Relaxed point defects in Y4C7 (P21/c)

Each is one defect in a periodic cell, named by the atoms that it adds and removes. Nearby atoms may have rearranged, and its site needn't be the most stable one. Unless it was free, the lattice is the bulk crystal's, which may come from another functional.

One interstitial Si atom (C56SiY32), relaxed in r2SCAN with the lattice free:
89
Lattice="-7.3922 0.013 0.0335 0.0221 -12.5731 0.0835 -2.1094 -25.2325 13.9987" pbc="T T T"
Y -4.663 -9.576 0.202
Y -0.962 -9.61 0.164
C -4.595 -1.451 0.68
C -0.906 -1.461 0.666
C -6.549 -7.653 0.766
C -2.883 -7.687 0.794
Y -2.79 -12.387 1.537
Y -6.486 -12.378 1.555
Y -4.469 -5.767 1.65
Y -0.727 -5.83 1.657
C -2.443 -7.652 2.036
C -6.131 -7.602 2.02
C -6.349 -4.128 2.125
C -2.653 -4.134 2.099
C -4.698 -10.755 2.482
C -1.009 -10.778 2.479
Y -4.607 -15.015 2.948
Y -0.904 -15.035 2.929
C -1.922 -7.386 3.213
C -5.66 -7.335 3.229
C -3.083 -16.929 3.43
C -6.718 -16.911 3.47
C -5.311 -10.67 3.628
C -1.649 -10.677 3.614
C -6.415 -13.601 3.824
C -2.717 -13.619 3.826
Y -7.453 -8.797 4.053
Y -3.779 -8.731 4.087
C -7.299 -16.968 4.641
C -3.737 -17.021 4.555
C -5.736 -10.428 4.886
C -2.077 -10.425 4.868
C -5.974 -13.879 5.036
C -2.268 -13.887 5.034
Y -1.773 -18.607 5.277
Y -7.697 -12.089 5.396
Y -3.984 -12.079 5.407
Y -5.592 -18.688 5.549
C -7.476 -20.305 6.325
C -3.644 -20.068 6.286
C -5.587 -13.949 6.305
C -1.869 -13.948 6.303
Y -7.554 -15.768 6.831
Y -3.752 -15.746 6.789
Y -2.006 -21.799 7.118
Y -5.81 -21.927 7.17
Si -3.424 -18.528 7.447
C -1.915 -17.357 7.428
C -7.577 -23.795 7.753
C -3.884 -23.742 7.757
C -5.138 -17.701 7.852
Y -7.659 -19.182 8.491
Y -5.462 -25.66 8.679
Y -1.762 -25.655 8.695
C -7.203 -23.898 9.017
C -3.503 -23.846 9.022
C -7.417 -27.396 9.155
C -3.693 -27.333 9.157
C -6.172 -21.059 9.405
C -1.987 -20.755 9.46
Y -4.3 -19.59 9.589
Y -2.035 -29.082 9.876
Y -5.639 -29.022 9.947
C -6.798 -24.229 10.234
C -3.072 -24.151 10.235
C -7.861 -27.176 10.411
C -4.149 -27.094 10.406
C -2.589 -20.882 10.61
C -6.507 -20.898 10.668
C -7.489 -30.451 10.809
C -3.853 -30.303 11.04
Y -8.528 -22.773 11.114
Y -4.915 -22.785 11.128
C -8.505 -27.077 11.54
C -4.812 -27.002 11.526
C -3.23 -33.559 11.865
C -6.82 -33.607 12.045
C -7.067 -30.178 12.038
C -3.323 -30.123 12.231
Y -8.719 -31.974 12.499
Y -6.708 -25.435 12.502
Y -3.01 -25.413 12.482
Y -5.06 -31.923 12.704
C -6.729 -30.129 13.325
C -8.621 -36.34 13.378
C -4.907 -36.348 13.372
C -2.933 -30.171 13.48
Y -8.54 -28.217 13.892
Y -4.84 -28.217 13.883
